Relaxed point defects in InNbO4 (P2/c)

Each is one defect in a periodic cell, named by the atoms that it adds and removes. Nearby atoms may have rearranged, and its site needn't be the most stable one. Unless it was free, the lattice is the bulk crystal's, which may come from another functional.

One O vacancy (In16Nb16O63), relaxed in r2SCAN:
95
Lattice="9.7154 -5.7981 0.0096 -19.4307 0 -0.0191 -9.5217 11.5962 -10.3155" pbc="T T T"
O -22.722 8.119 -10.021
O -13.047 8.085 -10.018
O -8.143 8.073 -9.982
O -18.1 10.832 -9.805
O -27.785 10.867 -9.826
O -22.938 10.906 -9.824
O -13.278 10.895 -9.819
In -18.913 7.302 -9.301
In -14.411 6.835 -9.008
In -9.557 6.838 -9.021
In -4.67 6.868 -9.028
Nb -26.563 9.731 -9.031
Nb -21.687 9.727 -9.039
Nb -11.977 9.752 -9.029
Nb -16.805 9.774 -8.948
O -15.588 5.109 -8.24
O -10.728 5.109 -8.243
O -5.861 5.142 -8.207
O -1.07 5.089 -8.244
O -20.65 8.103 -8.094
O -15.854 8.103 -8.086
O -10.971 8.091 -8.077
O -6.086 8.086 -8.033
O -17.91 3.491 -7.414
O -13.05 3.497 -7.438
O -8.191 3.518 -7.385
O -3.361 3.471 -7.418
O -18.12 6.524 -7.252
O -22.976 6.486 -7.247
O -13.273 6.477 -7.223
O -8.406 6.482 -7.231
Nb -11.977 1.869 -6.507
Nb -2.31 1.876 -6.453
In -19.326 4.811 -6.537
Nb -7.183 1.849 -6.419
Nb 2.559 1.86 -6.432
In -14.447 4.74 -6.448
In -4.705 4.744 -6.42
In -9.61 4.77 -6.428
O -10.767 0.698 -5.665
O -5.915 0.684 -5.652
O -1.059 0.702 -5.659
O 3.805 0.685 -5.646
O -15.87 3.5 -5.483
O -10.995 3.495 -5.484
O -6.133 3.505 -5.454
O -1.271 3.507 -5.493
O -13.082 2.31 -4.874
O -17.942 2.291 -4.824
O -8.243 2.304 -4.825
O -3.376 2.302 -4.84
O -23.009 5.098 -4.663
O -18.187 5.131 -4.696
O -13.327 5.104 -4.646
O -8.457 5.114 -4.635
In -14.428 1.019 -3.908
In -4.78 1.046 -3.861
In 0.065 1.032 -3.852
In -9.663 1.063 -3.863
Nb -21.758 3.906 -3.891
Nb -12.086 3.91 -3.874
Nb -7.206 3.936 -3.855
Nb -16.977 3.955 -3.918
O -10.81 -0.695 -3.099
O -5.991 -0.721 -3.078
O -1.112 -0.712 -3.081
O 3.746 -0.675 -3.058
O -15.856 2.272 -2.935
O -11.073 2.294 -2.895
O -6.187 2.3 -2.888
O -1.326 2.295 -2.9
O -13.139 -2.311 -2.287
O -8.281 -2.322 -2.266
O -3.465 -2.322 -2.264
O 1.426 -2.299 -2.241
O -18.231 0.705 -2.053
O -13.381 0.67 -2.07
O -8.512 0.686 -2.076
O -3.671 0.677 -2.066
Nb -7.169 -3.945 -1.408
Nb 7.309 -3.955 -1.275
Nb -2.429 -3.941 -1.269
Nb 2.45 -3.931 -1.274
In -14.541 -1.085 -1.297
In -4.865 -1.066 -1.284
In -9.695 -1.041 -1.307
In 0.005 -1.044 -1.255
O -6.052 -5.113 -0.486
O -1.163 -5.117 -0.503
O 3.673 -5.142 -0.487
O 8.539 -5.115 -0.508
O -6.374 -2.374 -0.298
O -11.073 -2.321 -0.329
O -1.408 -2.314 -0.324
O 3.486 -2.33 -0.301
